Relaxed structures from a DFT study of these cases:
- N on O's site with added F near the interface of amorphous SiO2 on amorphous InGaZnO4 (model 2)
- N on O's site near the interface of amorphous SiO2 on amorphous InGaZnO4 (model 2)

They can include metastable forms and reference structures, such as a clean host or a free molecule. Learned potentials proposed many of the starting structures, and made any amorphous part.

A periodic cell (FGa20In20NO149Si35Zn20, charge +3, net moment 1 μB), relaxed in r2SCAN:
246
Lattice="11 0 0 0 11 0 0 0 26.7144" pbc="T T T"
In 8.422 5.76 0.084
In 0.026 9.014 0.065
O 3.56 9.031 0.148
Zn 9.034 1.194 0.212
O 7.004 1.47 0.165
Zn 10.782 3.512 0.56
O 7.252 3.953 0.565
Zn 5.877 0.147 0.844
O 6.757 6.896 0.763
O 6.762 9.457 0.902
O 9.723 10.569 1.038
Ga 2.58 10.492 1.065
Zn 2.701 7.532 1.193
O 9.75 7.835 1.315
Zn 2.401 2.518 1.662
O 3.97 6.187 1.661
O 4.255 0.053 1.764
O 9.614 2.417 1.821
O 1.474 9.163 1.793
O 1.075 4.055 1.974
O 1.637 0.824 2.147
O 9.128 5.313 2.11
Zn 10.723 6.559 2.337
In 8.43 9.181 2.257
Zn 10.597 0.7 2.457
In 7.923 3.413 2.571
In 5.733 6.596 2.566
O 1.5 6.81 2.93
O 3.461 3.237 3.058
In 2.825 5.195 3.114
O 6.649 1.997 3.406
Ga 4.64 10.211 3.392
O 7.471 7.596 3.457
O 9.032 10.792 3.496
O 6.797 5.027 3.632
Ga 1.686 8.566 3.591
In 0.052 3.534 3.689
O 3.602 8.707 3.674
O 6.447 10.154 3.749
Ga 8.519 5.957 3.832
Zn 4.84 2.339 3.988
Zn 1.984 0.801 4.182
O 0.172 1.573 4.245
O 9.192 4.01 4.431
O 4.461 6.174 4.396
O 10.063 6.734 4.449
O 3.937 0.54 4.468
Ga 7.342 0.66 4.476
O 0.937 9.966 4.58
O 1.525 4.611 5.047
Zn 6.927 8.609 5.106
Zn 10.082 10.917 5.139
Ga 5.791 5.091 5.304
Ga 3.77 7.642 5.411
O 1.85 7.748 5.511
O 4.657 3.583 5.61
O 8.702 1.226 5.67
Ga 2.837 3.641 6.019
In 0.326 6.279 6.032
O 5.091 8.927 5.952
O 8.417 9.486 6.018
O 2.394 1.834 6.056
O 6.69 6.646 6.146
O 6.246 0.903 6.217
In 9.062 3.151 6.409
O 7.104 4.152 6.392
Ga 1.13 9.387 6.408
In 4.404 10.956 6.461
O 0.016 10.911 6.857
O 3.987 6.621 7.019
O 9.652 5.148 7.124
Ga 1.068 1.344 7.169
Zn 6.107 2.664 7.241
O 2.702 9.906 7.211
Zn 7.873 0.324 7.334
Ga 7.796 5.678 7.322
O 10.892 8.288 7.424
Zn 5.587 7.661 7.489
Ga 9.05 8.716 7.535
O 10.905 2.793 7.806
O 2.787 4.04 7.808
O 8.008 2.229 8.097
O 1.144 6.138 8.104
Ga 3.004 5.838 8.333
O 8.248 7.251 8.322
O 4.455 0.613 8.531
Zn 10.979 4.671 8.646
O 8.305 9.973 8.73
Zn 3.312 2.485 8.84
O 1.726 1.224 8.924
O 5.367 3.065 8.995
O 5.402 8.705 9.018
O 7.316 5.041 9.107
In 3.548 9.732 9.125
Ga 0.68 7.792 9.195
Ga 0.225 2.009 9.537
O 2.569 7.819 9.641
Ga 8.432 2.711 9.804
O 4.189 5.752 9.794
Ga 8.753 6.093 9.849
Ga 5.677 4.632 9.923
O 0.438 9.565 10.01
Zn 9.694 10.376 10.04
O 9.674 1.308 10.13
O 9.601 4.252 10.211
O 10.338 7.034 10.19
In 6.957 8.848 10.34
In 5.204 1.353 10.429
F 1.523 4.548 10.371
O 3.57 2.625 10.822
O 3.447 10.63 11.027
O 7.238 2.16 11.107
Ga 3.701 7.117 11.116
O 7.878 7.015 11.186
O 6.036 10.611 11.287
N 0.467 2.59 11.407
Ga 2.858 4.044 11.631
O 8.617 9.643 11.55
In 1.565 10.018 11.656
O 5.875 4.706 11.759
O 5.341 7.867 11.8
O 0.642 1.561 12.062
Zn 10.516 4.484 12.121
O 3.094 5.767 12.302
In 9.64 7.858 12.267
In 7.56 0.386 12.424
O 2.744 8.351 12.389
Zn 6.88 3.367 12.739
In 4.476 9.656 12.665
O 10.853 6.232 12.775
In 6.677 6.353 12.81
Zn 1.508 7.012 13.19
O 0.197 9.147 13.202
O 2.427 3.522 13.359
O 6.07 1.821 13.459
O 8.127 4.653 13.524
O 2.007 10.954 13.599
O 10.329 3.351 13.807
O 8.194 7.47 13.845
O 8.84 0.717 13.881
In 1.02 2.089 14.17
O 5.448 10.501 14.22
In 3.406 5.072 14.359
O 5.259 6.209 14.413
Si 0.951 10.001 14.394
Si 9.134 4.045 14.693
Si 5.48 1.028 14.76
O -0.001 0.141 15.084
O 2.131 6.56 15.093
O 4.014 1.604 15.195
Si 9.357 10.981 15.193
O 8.982 9.431 15.286
Si 8.155 8.058 15.362
O 8.198 3.035 15.54
O 4.02 8.286 15.516
O 1.504 9.056 15.554
Si 5.281 7.285 15.673
O 6.578 8.206 15.7
O 9.824 5.027 15.791
O 1.691 2.746 15.911
Si 2.514 7.879 15.996
O 6.416 1.22 16.075
O 3.985 4.037 16.196
Si 3.217 2.509 16.268
O 8.954 0.713 16.552
Si 7.819 1.857 16.584
O 8.762 7.197 16.558
O 5.079 6.337 16.963
Si 9.414 5.843 17.143
Si 4.699 4.859 17.479
O 2.513 7.714 17.579
O 3.259 1.967 17.761
O 5.971 4.035 17.917
O 8.36 5.008 18.024
O 7.852 2.385 18.098
O 10.603 6.267 18.145
O 0.802 0.85 18.447
Si 7.421 3.848 18.618
O 3.635 4.908 18.657
Si 2.071 1.828 18.866
Si 2.588 8.024 19.177
O 1.455 3.257 19.287
O 9.905 9.838 19.262
O 2.997 9.554 19.474
Si 10.884 0.117 19.59
Si 10.884 6.618 19.718
O 1.165 7.592 19.779
O 3.689 7.136 19.938
O 2.915 1.154 20.072
O 7.375 3.893 20.217
Si 3.805 5.55 20.154
O 9.935 1.196 20.363
O 9.711 7.487 20.438
O 0.131 5.209 20.498
Si 9.31 9.049 20.601
Si 2.568 10.662 20.586
Si 1.282 4.076 20.677
O 5.266 5.316 20.727
O 0.97 10.579 20.677
O 2.659 4.86 21.048
O 7.715 9.104 20.953
Si 6.475 4.518 21.411
Si 9.402 0.645 21.803
O 1.012 2.954 21.813
O 9.825 10.03 21.85
O 7.781 0.591 21.922
O 3.185 10.492 22.041
Si 7.25 10.058 22.21
O 5.836 3.321 22.28
O 7.32 5.553 22.288
O 5.659 9.919 22.304
O 10.06 1.563 22.955
Si 4.424 10.639 23.036
Si 0.484 2.304 23.182
O 4.891 1.135 23.413
O 9.601 4.978 23.418
O 8.883 7.423 23.415
Si 8.269 5.913 23.536
Si 5.301 2.668 23.627
O 7.826 9.744 23.712
O 1.407 1.241 24.024
O 3.941 3.387 24.205
O 0.485 3.49 24.275
O 0.922 6.03 24.272
Si 8.867 8.71 24.392
O 3.955 9.942 24.415
Si 10.775 4.905 24.495
O 6.454 2.864 24.772
O 3.201 7.365 24.792
O 7.558 5.674 24.944
O 10.284 9.28 24.885
Si 2.045 6.386 25.375
O 5.589 8.248 25.448
Si 4.022 8.648 25.357
Si 1.218 1.261 25.639
Si 3.459 3.546 25.727
O 8.182 8.217 25.813
O 2.732 4.975 25.931
O 10.251 4.926 26.061
O 10.797 1.809 26.209
O 2.386 2.362 26.274
O 1.542 10.801 26.259
Si 6.365 2.932 26.384
Si 6.746 8.221 26.535
O 1.298 7.16 26.593
O 4.756 3.199 26.701

A periodic cell (FGa20In20NO149Si35Zn20, charge +2), relaxed in r2SCAN:
246
Lattice="11 0 0 0 11 0 0 0 26.7144" pbc="T T T"
In 10.995 9.013 0.037
In 8.451 5.812 0.116
O 3.557 9.027 0.144
Zn 9.05 1.153 0.218
O 7.017 1.478 0.154
O 7.274 3.967 0.55
Zn 10.774 3.51 0.565
O 6.746 6.91 0.756
Zn 5.888 0.172 0.871
O 6.763 9.474 0.893
O 9.742 10.527 0.985
Ga 2.565 10.493 1.059
Zn 2.685 7.533 1.191
O 9.716 7.778 1.27
O 4.243 0.059 1.746
Zn 2.402 2.514 1.677
O 3.962 6.198 1.663
O 9.613 2.422 1.833
O 1.459 9.154 1.774
O 1.069 4.051 1.981
O 1.634 0.823 2.137
O 9.12 5.298 2.136
In 8.462 9.212 2.229
Zn 10.592 0.679 2.415
Zn 10.703 6.565 2.355
In 7.906 3.416 2.567
In 5.722 6.617 2.57
O 1.482 6.808 2.93
O 3.491 3.255 3.034
In 2.812 5.195 3.113
O 6.641 1.988 3.389
O 7.468 7.606 3.445
Ga 4.601 10.224 3.381
O 8.935 10.795 3.518
O 6.771 5.03 3.638
Ga 1.674 8.569 3.578
In 0.002 3.527 3.674
O 3.582 8.708 3.664
Ga 8.495 5.959 3.847
O 6.385 10.159 3.761
Zn 4.843 2.338 4.003
Zn 1.96 0.802 4.168
O 0.179 1.6 4.29
Ga 7.388 0.637 4.423
O 4.436 6.181 4.396
O 3.902 0.557 4.455
O 9.164 4.031 4.46
O 10.035 6.749 4.47
O 0.948 9.972 4.561
O 1.498 4.606 5.048
Zn 10.094 0.006 5.08
Zn 6.899 8.63 5.079
Ga 5.759 5.085 5.306
Ga 3.738 7.646 5.413
O 1.82 7.74 5.509
O 4.622 3.589 5.607
O 8.671 1.273 5.692
O 5.064 8.918 5.949
Ga 2.804 3.633 6.013
In 0.304 6.266 6.034
O 2.381 1.828 6.099
O 6.667 6.639 6.128
O 8.289 9.527 6.096
O 6.201 0.936 6.231
In 9.018 3.153 6.448
O 7.058 4.14 6.431
Ga 1.099 9.392 6.388
In 4.387 10.954 6.434
O 10.97 10.885 6.848
O 3.969 6.619 7.021
Ga 0.999 1.333 7.15
O 9.62 5.117 7.176
O 2.702 9.868 7.171
Zn 7.832 0.303 7.287
Zn 6.105 2.641 7.304
Ga 7.763 5.689 7.311
O 10.854 8.282 7.415
Zn 5.574 7.669 7.475
Ga 9.026 8.765 7.553
O 2.786 4.022 7.814
O 10.927 2.768 7.953
O 1.12 6.124 8.087
O 8.005 2.206 8.18
Ga 2.977 5.823 8.312
O 8.239 7.273 8.294
O 4.459 0.618 8.529
Zn 3.284 2.4 8.743
Zn 10.955 4.655 8.708
O 1.757 1.06 8.844
O 8.265 10.003 8.782
O 5.357 8.709 9.01
O 5.327 3.074 9.071
O 7.223 5.134 9.093
In 3.503 9.739 9.095
Ga 0.616 7.762 9.169
Ga 0.385 1.923 9.636
O 2.487 7.854 9.654
O 4.145 5.788 9.787
Ga 8.678 6.139 9.816
Ga 8.485 2.634 9.882
Ga 5.63 4.678 9.938
O 0.275 9.493 10.042
Zn 9.612 10.462 10.097
O 10.322 6.938 10.196
O 9.806 1.367 10.312
O 9.479 4.261 10.3
In 6.884 8.932 10.339
In 5.172 1.362 10.419
F 1.338 4.585 10.361
O 3.403 2.588 10.769
O 3.362 10.579 11.013
Ga 3.622 7.084 11.119
O 7.225 2.124 11.153
O 7.845 7.099 11.162
O 5.931 10.642 11.325
N 1.163 2.338 11.406
O 8.524 9.7 11.595
In 1.518 9.877 11.603
Ga 2.56 3.914 11.697
O 5.881 4.759 11.774
O 5.247 7.901 11.832
Zn 10.106 4.703 12.121
O 0.943 1.384 12.176
In 9.606 7.955 12.239
O 2.987 5.66 12.279
O 2.667 8.223 12.383
In 7.43 0.357 12.548
Zn 6.91 3.408 12.695
In 6.635 6.463 12.759
In 4.316 9.689 12.752
O 10.733 6.32 12.868
Zn 1.474 6.886 13.203
O 0.175 9.204 13.184
O 8.228 4.705 13.434
O 2.583 3.427 13.502
O 6.081 1.942 13.559
O 2.325 10.616 13.63
O 10.369 3.422 13.743
O 8.91 0.752 13.818
O 8.144 7.566 13.834
O 5.596 10.553 14.14
In 0.994 2.204 14.221
In 3.536 5.063 14.307
O 5.322 6.24 14.424
Si 1.07 9.924 14.366
Si 9.17 4.091 14.659
Si 5.555 1.043 14.808
O 0.139 0.16 14.95
Si 9.477 0.032 15.116
O 2.199 6.482 15.1
O 4.082 1.509 15.313
O 8.995 9.514 15.301
Si 8.165 8.134 15.355
O 8.195 3.091 15.467
O 4.021 8.287 15.509
O 1.425 8.931 15.573
Si 5.305 7.309 15.694
O 9.852 5.037 15.789
O 6.595 8.242 15.769
O 1.707 2.626 16.008
Si 2.52 7.819 15.992
O 6.555 1.172 16.089
O 4.008 4.008 16.192
Si 3.257 2.472 16.309
O 9.161 0.848 16.461
Si 7.935 1.896 16.538
O 8.83 7.247 16.506
O 5.094 6.323 16.956
Si 9.429 5.886 17.121
Si 4.714 4.839 17.469
O 2.555 7.68 17.58
O 3.324 1.997 17.827
O 5.99 4.013 17.906
O 7.965 2.449 18.044
O 8.332 5.087 17.988
O 10.617 6.276 18.136
O 0.843 0.845 18.449
Si 7.454 3.879 18.59
O 3.654 4.905 18.65
Si 2.101 1.832 18.888
Si 2.619 8.015 19.172
O 9.915 9.848 19.242
O 1.468 3.256 19.298
O 3.028 9.548 19.46
Si 10.911 0.111 19.581
Si 10.903 6.627 19.71
O 1.189 7.593 19.767
O 3.716 7.13 19.943
O 2.92 1.147 20.105
Si 3.827 5.541 20.148
O 7.408 3.899 20.19
O 9.973 1.201 20.353
O 9.73 7.499 20.419
O 0.147 5.218 20.488
Si 9.322 9.06 20.586
Si 2.586 10.642 20.586
Si 1.294 4.082 20.683
O 5.29 5.294 20.708
O 0.988 10.54 20.659
O 7.728 9.114 20.934
O 2.676 4.863 21.044
Si 6.494 4.491 21.399
Si 9.419 0.652 21.788
O 1.017 2.968 21.819
O 9.842 10.04 21.827
O 7.797 0.598 21.886
O 3.202 10.454 22.036
O 5.846 3.284 22.248
Si 7.27 10.066 22.2
O 7.32 5.511 22.303
O 5.679 9.922 22.298
O 10.066 1.571 22.942
Si 4.438 10.628 23.037
Si 0.487 2.315 23.189
O 4.893 1.13 23.4
O 9.611 4.994 23.419
O 8.827 7.426 23.377
Si 8.264 5.907 23.549
Si 5.314 2.661 23.617
O 7.861 9.77 23.692
O 1.413 1.252 24.018
O 3.959 3.39 24.189
O 0.479 3.497 24.278
O 0.936 6.027 24.258
Si 8.879 8.702 24.372
O 3.965 9.943 24.413
Si 10.779 4.916 24.503
O 6.473 2.863 24.751
O 3.207 7.37 24.774
O 10.321 9.206 24.826
O 7.581 5.673 24.966
Si 2.055 6.39 25.365
O 5.591 8.254 25.438
Si 4.024 8.649 25.359
Si 1.234 1.271 25.64
Si 3.478 3.551 25.718
O 8.175 8.237 25.792
O 2.753 4.981 25.91
O 10.26 4.938 26.066
O 10.812 1.817 26.209
O 1.563 10.808 26.235
O 2.405 2.372 26.262
Si 6.392 2.944 26.37
Si 6.745 8.238 26.531
O 1.303 7.157 26.577
O 4.781 3.211 26.679

A periodic cell (FGa20In20NO149Si35Zn20, charge -1, net moment 1 μB), relaxed in r2SCAN:
246
Lattice="11 0 0 0 11 0 0 0 26.7144" pbc="T T T"
O 6.972 1.456 0.15
In 8.378 5.805 0.1
In 10.977 9.041 0.075
Zn 9.003 1.152 0.235
O 3.494 9.062 0.152
O 7.22 3.965 0.528
Zn 10.691 3.518 0.607
O 6.691 6.94 0.749
O 6.796 9.519 0.92
O 9.728 10.545 0.997
Zn 5.926 0.229 1.11
Ga 2.529 10.53 1.115
Zn 2.643 7.573 1.252
O 9.7 7.804 1.278
Zn 2.317 2.554 1.724
O 3.947 6.247 1.669
O 4.211 0.051 1.81
O 9.505 2.408 1.769
O 1.41 9.189 1.81
O 0.988 4.078 1.992
O 9.056 5.325 2.079
O 1.604 0.854 2.154
Zn 10.691 6.558 2.335
In 8.473 9.224 2.291
Zn 10.544 0.731 2.447
In 7.865 3.432 2.581
In 5.692 6.674 2.599
O 3.546 3.343 2.89
O 1.474 6.842 2.912
In 2.827 5.247 3.174
O 6.574 1.954 3.296
O 7.441 7.639 3.467
Ga 4.53 10.251 3.481
O 8.911 10.823 3.542
O 6.724 5.065 3.628
Ga 1.603 8.603 3.639
O 3.51 8.743 3.675
O 6.337 10.183 3.749
In 0.035 3.632 3.782
Ga 8.464 5.978 3.823
Zn 4.793 2.384 3.968
O 0.128 1.659 4.215
Zn 1.889 0.85 4.29
Ga 7.325 0.662 4.444
O 9.113 4.08 4.381
O 4.412 6.264 4.408
O 10.046 6.756 4.362
O 3.839 0.63 4.491
O 0.883 10.047 4.602
O 1.542 4.641 5.009
Zn 10.062 0.139 5.145
Zn 6.825 8.67 5.14
Ga 5.701 5.14 5.326
O 4.55 3.633 5.514
Ga 3.67 7.704 5.469
O 1.752 7.817 5.493
O 8.602 1.38 5.629
O 4.977 9.012 5.957
Ga 2.76 3.619 6.076
In 0.205 6.376 6.058
O 6.592 6.729 6.146
O 8.257 9.579 6.086
O 6.16 0.959 6.218
O 2.312 1.809 6.237
In 9.022 3.279 6.414
O 7.006 4.223 6.399
In 4.279 0.079 6.516
Ga 1.039 9.524 6.454
O 10.955 0.03 6.919
O 9.505 5.346 7.041
O 3.892 6.667 7.033
O 2.648 9.899 7.249
Zn 7.86 0.398 7.29
Zn 6.152 2.678 7.264
Ga 7.702 5.794 7.331
Ga 0.868 1.533 7.421
O 10.894 3.086 7.391
O 10.807 8.37 7.396
Zn 5.469 7.704 7.526
Ga 8.983 8.826 7.564
O 2.869 4.107 7.812
O 1.042 6.178 7.99
O 8.053 2.273 8.114
Ga 2.93 5.904 8.437
O 8.167 7.39 8.372
O 4.367 0.645 8.574
Zn 0.075 4.579 8.645
O 8.327 10.112 8.772
Zn 3.309 2.555 8.887
O 5.43 3.069 8.994
O 5.411 8.807 9.018
O 1.624 1.49 9.1
O 7.271 5.166 9.079
Ga 0.666 7.802 9.156
In 3.503 9.715 9.159
O 2.568 7.732 9.527
O 4.378 5.905 9.72
Ga 8.63 2.715 9.79
Ga 8.759 6.15 9.81
Ga 5.699 4.64 9.932
F 1.877 5.002 9.989
O 0.528 9.568 9.965
Zn 9.821 10.49 9.975
O 9.896 1.413 10.135
O 9.586 4.373 10.099
O 10.345 7.089 10.206
In 7 8.917 10.313
In 5.273 1.357 10.399
Ga 0.613 1.854 10.577
O 3.735 2.699 10.829
O 7.381 2.192 11.1
Ga 3.749 7.052 11.104
O 3.477 10.579 11.052
O 7.916 7.086 11.187
O 6.105 10.657 11.293
N 0.879 3.472 11.455
O 8.724 9.707 11.508
Ga 2.706 3.916 11.671
In 1.572 9.998 11.723
O 5.953 4.743 11.77
O 5.356 7.889 11.851
Zn 10.501 4.629 12.086
O 0.81 0.9 12.153
O 3.092 5.669 12.275
In 9.672 7.939 12.251
O 2.739 8.216 12.254
In 7.686 0.42 12.384
Zn 6.934 3.378 12.698
In 4.41 9.651 12.74
In 6.726 6.417 12.783
O 10.773 6.305 12.885
Zn 1.517 6.953 13.129
O 0.325 9.017 13.294
O 6.242 1.805 13.52
O 2.807 3.337 13.478
O 8.129 4.711 13.564
In 1.038 2.116 13.816
O 10.318 3.36 13.794
O 2.487 10.416 13.808
O 8.963 0.673 13.881
O 8.182 7.596 13.866
O 5.626 10.429 14.189
In 3.581 5.049 14.259
O 5.355 6.232 14.439
Si 1.16 9.815 14.477
Si 9.15 4.048 14.676
Si 5.664 0.934 14.77
O 0.198 0.022 15.007
O 2.231 6.449 15.072
Si 9.563 10.972 15.167
O 4.219 1.481 15.275
Si 8.185 8.112 15.399
O 9.009 9.485 15.428
O 8.185 3.055 15.528
O 1.678 2.411 15.704
Si 5.338 7.236 15.742
O 4.048 8.211 15.657
O 1.442 8.855 15.746
O 9.841 4.98 15.834
O 6.62 8.172 15.853
Si 2.537 7.719 16.045
O 6.639 1.043 16.083
Si 3.201 2.385 16.116
O 3.931 3.955 16.165
O 9.252 0.825 16.503
Si 7.984 1.817 16.539
O 8.841 7.204 16.552
O 5.143 6.195 16.976
Si 9.383 5.816 17.138
Si 4.677 4.72 17.44
O 2.542 7.473 17.635
O 3.179 1.962 17.671
O 5.923 3.858 17.92
O 8.246 5.031 17.985
O 7.961 2.361 18.065
O 10.55 6.17 18.204
O 0.753 0.787 18.402
Si 7.407 3.785 18.567
O 3.636 4.83 18.647
Si 2.026 1.777 18.773
Si 2.579 7.907 19.189
O 1.4 3.187 19.264
O 9.864 9.779 19.264
O 2.994 9.448 19.439
Si 10.859 0.056 19.555
Si 10.864 6.553 19.75
O 1.137 7.539 19.799
O 2.892 1.079 19.96
O 3.651 7.04 20.016
Si 3.808 5.448 20.141
O 7.379 3.823 20.179
O 9.936 1.145 20.347
O 0.145 5.153 20.54
O 9.7 7.436 20.476
Si 2.562 10.599 20.508
Si 9.295 9.001 20.618
O 0.964 10.5 20.616
Si 1.275 3.988 20.666
O 5.277 5.241 20.706
O 2.676 4.728 21.034
O 7.702 9.062 20.975
Si 6.487 4.439 21.384
Si 9.393 0.609 21.787
O 1.002 2.86 21.791
O 9.825 10 21.842
O 7.77 0.557 21.88
O 3.198 10.473 21.959
Si 7.242 10.034 22.226
O 5.829 3.252 22.256
O 7.325 5.47 22.269
O 5.652 9.891 22.324
O 10.028 1.542 22.937
Si 4.389 10.611 23.02
Si 0.457 2.276 23.187
O 4.849 1.109 23.391
O 9.612 5.017 23.402
O 8.778 7.427 23.368
Si 8.244 5.895 23.529
Si 5.28 2.638 23.625
O 7.848 9.769 23.714
O 1.369 1.222 24.031
O 3.926 3.374 24.188
O 0.462 3.499 24.225
O 0.935 6.022 24.284
Si 8.855 8.685 24.391
O 3.86 9.912 24.364
Si 10.767 4.914 24.503
O 6.442 2.83 24.749
O 3.215 7.353 24.819
O 10.302 9.168 24.84
O 7.543 5.649 24.931
Si 2.045 6.388 25.405
Si 3.983 8.675 25.386
O 5.57 8.363 25.466
Si 1.189 1.272 25.66
Si 3.443 3.531 25.724
O 8.137 8.212 25.792
O 2.736 4.968 25.922
O 10.214 4.925 26.045
O 10.764 1.836 26.182
O 2.359 2.371 26.248
O 1.522 10.816 26.265
Si 6.355 2.915 26.374
O 1.285 7.162 26.599
Si 6.723 8.292 26.566
O 4.747 3.18 26.663

A periodic cell (FGa20In20NO149Si35Zn20, net moment 2 μB), relaxed in r2SCAN:
246
Lattice="11 0 0 0 11 0 0 0 26.7144" pbc="T T T"
O 6.974 1.451 0.149
In 8.383 5.784 0.085
In 10.979 9.042 0.075
O 3.515 9.066 0.15
Zn 9.01 1.16 0.229
O 7.229 3.953 0.53
Zn 10.713 3.519 0.599
O 6.701 6.914 0.748
O 6.79 9.49 0.913
Zn 5.889 0.178 0.986
O 9.725 10.553 1.006
Ga 2.536 10.531 1.105
Zn 2.654 7.576 1.238
O 9.711 7.822 1.299
Zn 2.342 2.554 1.708
O 3.947 6.245 1.67
O 4.219 0.065 1.793
O 9.526 2.416 1.777
O 1.425 9.19 1.808
O 1.007 4.08 1.993
O 9.063 5.327 2.081
O 1.616 0.857 2.159
Zn 10.695 6.565 2.337
In 8.469 9.231 2.286
Zn 10.559 0.736 2.434
In 7.874 3.434 2.574
In 5.697 6.667 2.592
O 3.525 3.328 2.942
O 1.475 6.846 2.925
In 2.818 5.245 3.158
O 6.598 1.985 3.353
O 7.44 7.64 3.469
Ga 4.545 10.259 3.455
O 6.731 5.066 3.637
Ga 1.619 8.608 3.63
O 8.915 10.829 3.551
O 3.527 8.748 3.678
In 0.035 3.622 3.767
Ga 8.467 5.984 3.816
O 6.343 10.178 3.766
Zn 4.806 2.383 3.979
O 0.128 1.653 4.226
Zn 1.898 0.854 4.272
Ga 7.336 0.653 4.439
O 9.119 4.071 4.385
O 4.412 6.247 4.409
O 10.046 6.75 4.378
O 3.846 0.625 4.486
O 0.89 10.043 4.601
O 1.536 4.641 5.023
Zn 10.076 0.117 5.133
Zn 6.829 8.658 5.142
Ga 5.709 5.141 5.326
Ga 3.683 7.693 5.46
O 1.769 7.823 5.501
O 4.579 3.611 5.564
O 8.61 1.338 5.668
In 0.235 6.367 6.045
O 4.983 8.997 5.972
Ga 2.765 3.621 6.07
O 8.254 9.562 6.101
O 6.159 0.955 6.23
O 2.308 1.815 6.241
O 6.593 6.721 6.161
In 8.994 3.263 6.393
O 7.01 4.219 6.415
Ga 1.052 9.508 6.449
In 4.291 0.049 6.495
O 10.949 0.002 6.912
O 3.896 6.656 7.031
O 9.518 5.326 7.064
Zn 6.095 2.681 7.233
Zn 7.843 0.363 7.298
Ga 7.711 5.793 7.338
O 2.65 9.923 7.256
Ga 0.851 1.512 7.397
O 10.835 3.036 7.408
O 10.825 8.353 7.404
Zn 5.461 7.702 7.543
Ga 8.999 8.813 7.57
O 2.899 4.088 7.819
O 1.05 6.143 7.998
O 7.957 2.268 8.131
Ga 2.948 5.892 8.437
O 8.174 7.379 8.382
O 4.375 0.691 8.561
Zn 10.965 4.6 8.564
Zn 3.291 2.481 8.807
O 8.335 10.098 8.78
O 5.466 3.084 9.043
O 5.418 8.844 9.015
O 1.615 1.46 9.082
O 7.302 5.142 9.089
Ga 0.684 7.797 9.156
In 3.502 9.732 9.158
O 2.586 7.747 9.514
O 4.434 5.95 9.706
Ga 8.603 2.711 9.796
Ga 8.774 6.153 9.82
Ga 5.735 4.687 9.97
F 1.994 5.071 10.025
O 0.541 9.568 9.969
Zn 9.827 10.479 9.986
O 9.881 1.413 10.099
O 9.587 4.359 10.114
O 10.362 7.082 10.201
In 7.01 8.903 10.323
In 5.278 1.311 10.419
Ga 0.591 1.861 10.539
O 3.782 2.792 10.723
O 3.515 10.645 11.042
O 7.366 2.176 11.105
Ga 3.786 7.086 11.094
O 7.935 7.081 11.193
O 6.125 10.638 11.313
N 0.901 3.491 11.386
O 8.739 9.701 11.517
Ga 2.716 4.012 11.609
In 1.598 10.026 11.71
O 5.969 4.745 11.799
O 5.393 7.904 11.85
O 0.823 0.925 12.116
Zn 10.515 4.628 12.085
O 2.781 8.262 12.231
O 3.137 5.719 12.285
In 9.706 7.94 12.252
In 7.692 0.404 12.417
Zn 6.975 3.378 12.711
In 4.437 9.667 12.746
In 6.758 6.423 12.802
O 10.834 6.31 12.854
Zn 1.566 6.987 13.141
O 0.369 9.024 13.282
O 2.862 3.335 13.374
O 6.249 1.816 13.516
O 8.198 4.706 13.529
In 1.101 2.104 13.791
O 10.39 3.381 13.768
O 2.509 10.46 13.784
O 9.012 0.698 13.864
O 8.231 7.583 13.863
O 5.667 10.443 14.187
In 3.614 5.03 14.253
O 5.389 6.221 14.441
Si 1.196 9.83 14.466
Si 9.21 4.053 14.66
Si 5.688 0.948 14.778
O 0.235 0.04 14.992
O 2.275 6.454 15.054
Si 9.599 10.985 15.154
O 4.237 1.481 15.276
Si 8.229 8.115 15.393
O 9.043 9.495 15.389
O 8.246 3.048 15.492
O 4.09 8.214 15.64
O 1.728 2.481 15.658
Si 5.375 7.235 15.74
O 1.492 8.865 15.722
O 9.88 4.991 15.82
O 6.662 8.168 15.835
Si 2.579 7.723 16.037
O 6.67 1.07 16.079
Si 3.233 2.397 16.125
O 3.974 3.958 16.156
O 9.281 0.823 16.494
Si 8.026 1.831 16.53
O 8.896 7.22 16.546
O 5.175 6.202 16.977
Si 9.421 5.824 17.133
Si 4.712 4.727 17.441
O 2.571 7.481 17.623
O 3.176 1.96 17.666
O 5.957 3.859 17.91
O 8.011 2.385 18.049
O 8.269 5.047 17.963
O 10.584 6.164 18.202
O 0.761 0.791 18.402
Si 7.441 3.799 18.56
O 3.66 4.827 18.636
Si 2.032 1.778 18.783
Si 2.604 7.911 19.183
O 1.413 3.191 19.266
O 9.873 9.781 19.262
O 3.016 9.452 19.434
Si 10.87 0.056 19.556
Si 10.889 6.555 19.75
O 1.162 7.54 19.79
O 2.905 1.079 19.961
O 3.678 7.04 20.001
Si 3.829 5.447 20.132
O 7.41 3.83 20.171
O 9.95 1.144 20.352
O 0.165 5.158 20.546
O 9.723 7.437 20.471
Si 2.576 10.596 20.507
Si 9.311 8.999 20.618
O 0.979 10.495 20.61
Si 1.294 3.993 20.669
O 5.299 5.236 20.689
O 2.699 4.73 21.027
O 7.718 9.056 20.977
Si 6.508 4.441 21.375
Si 9.409 0.606 21.792
O 1.024 2.867 21.797
O 9.841 9.996 21.844
O 7.786 0.552 21.89
O 3.207 10.467 21.961
Si 7.254 10.028 22.225
O 5.849 3.257 22.251
O 7.341 5.478 22.258
O 5.664 9.891 22.319
O 10.046 1.541 22.94
Si 4.403 10.612 23.014
Si 0.473 2.277 23.186
O 4.858 1.113 23.382
O 9.616 4.995 23.403
O 8.808 7.413 23.376
Si 8.256 5.887 23.523
Si 5.29 2.641 23.614
O 7.851 9.751 23.717
O 1.385 1.222 24.033
O 3.937 3.376 24.184
O 0.479 3.495 24.234
O 0.933 6.024 24.283
Si 8.867 8.676 24.391
O 3.886 9.919 24.369
Si 10.775 4.907 24.499
O 6.447 2.828 24.748
O 3.21 7.36 24.814
O 10.305 9.179 24.849
O 7.544 5.639 24.922
Si 2.045 6.389 25.401
Si 3.994 8.672 25.378
O 5.576 8.335 25.459
Si 1.197 1.273 25.657
Si 3.45 3.535 25.717
O 8.152 8.191 25.796
O 2.741 4.971 25.919
O 10.224 4.922 26.046
O 10.774 1.835 26.189
O 2.368 2.373 26.255
O 1.524 10.816 26.267
Si 6.356 2.912 26.369
O 1.289 7.161 26.602
Si 6.731 8.26 26.555
O 4.75 3.184 26.666
